Relaxed structures: Fm-3m TaN(100) on F-43m BN(110)

6 cells of TaN(100) on 6 of BN(110), with [011] along [1-1-1]; the film is strained by +0.8% and −5.0% in the plane and +1.3% along its normal. The learned potential PET-MAD placed the film on the substrate, for up to three pairs of terminations. DFT then relaxed up to 6 Å on each side of the interface, with the rest of the substrate held and the rest of the film rigid, and the same atoms of each slab alone.

The strained slab of Fm-3m TaN(100) alone (36 N and 36 Ta atoms), relaxed in r2SCAN+rVV10:
72
Lattice="5.1061 3.6106 0 -5.1061 7.2211 0 0 0 25.6" pbc="T T F"
N -0.829 1.763 6.922
N 1.724 3.568 6.922
N -2.531 4.17 6.922
N 0.022 5.975 6.922
N -4.233 6.577 6.922
N -1.68 8.382 6.922
Ta 1.299 1.462 7.335
Ta 3.852 3.267 7.335
Ta -0.403 3.869 7.335
Ta 2.15 5.674 7.335
Ta -2.105 6.276 7.335
Ta 0.448 8.081 7.335
Ta -0.838 1.759 9.252
Ta 1.715 3.564 9.252
Ta -2.54 4.166 9.252
Ta 0.013 5.971 9.252
Ta -4.242 6.573 9.252
Ta -1.689 8.379 9.252
N 1.288 1.458 9.529
N 3.841 3.263 9.529
N -0.414 3.865 9.529
N 2.139 5.67 9.529
N -2.116 6.272 9.529
N 0.437 8.077 9.529
N -0.834 1.763 11.504
N 1.719 3.568 11.504
N -2.536 4.17 11.504
N 0.017 5.975 11.504
N -4.238 6.577 11.504
N -1.685 8.383 11.504
Ta 1.292 1.461 11.849
Ta 3.845 3.266 11.849
Ta -0.41 3.868 11.849
Ta 2.143 5.674 11.849
Ta -2.112 6.275 11.849
Ta 0.441 8.081 11.849
Ta -0.867 1.743 13.811
Ta 1.686 3.548 13.811
Ta -2.569 4.15 13.811
Ta -0.016 5.955 13.811
Ta -4.271 6.557 13.811
Ta -1.718 8.362 13.811
N 1.258 1.442 14.063
N 3.811 3.247 14.063
N -0.444 3.849 14.063
N 2.109 5.654 14.063
N -2.147 6.256 14.063
N 0.407 8.061 14.063
N -0.835 1.762 16.056
N 1.718 3.567 16.056
N -2.537 4.169 16.056
N 0.016 5.974 16.056
N -4.239 6.576 16.056
N -1.686 8.381 16.056
Ta 1.292 1.459 16.321
Ta 3.845 3.264 16.321
Ta -0.41 3.866 16.321
Ta 2.143 5.671 16.321
Ta -2.112 6.273 16.321
Ta 0.441 8.078 16.321
Ta -0.864 1.737 18.261
Ta 1.689 3.542 18.261
Ta -2.566 4.144 18.261
Ta -0.013 5.949 18.261
Ta -4.268 6.551 18.261
Ta -1.715 8.356 18.261
N 1.265 1.438 18.634
N 3.818 3.243 18.634
N -0.437 3.845 18.634
N 2.116 5.65 18.634
N -2.139 6.252 18.634
N 0.414 8.057 18.634
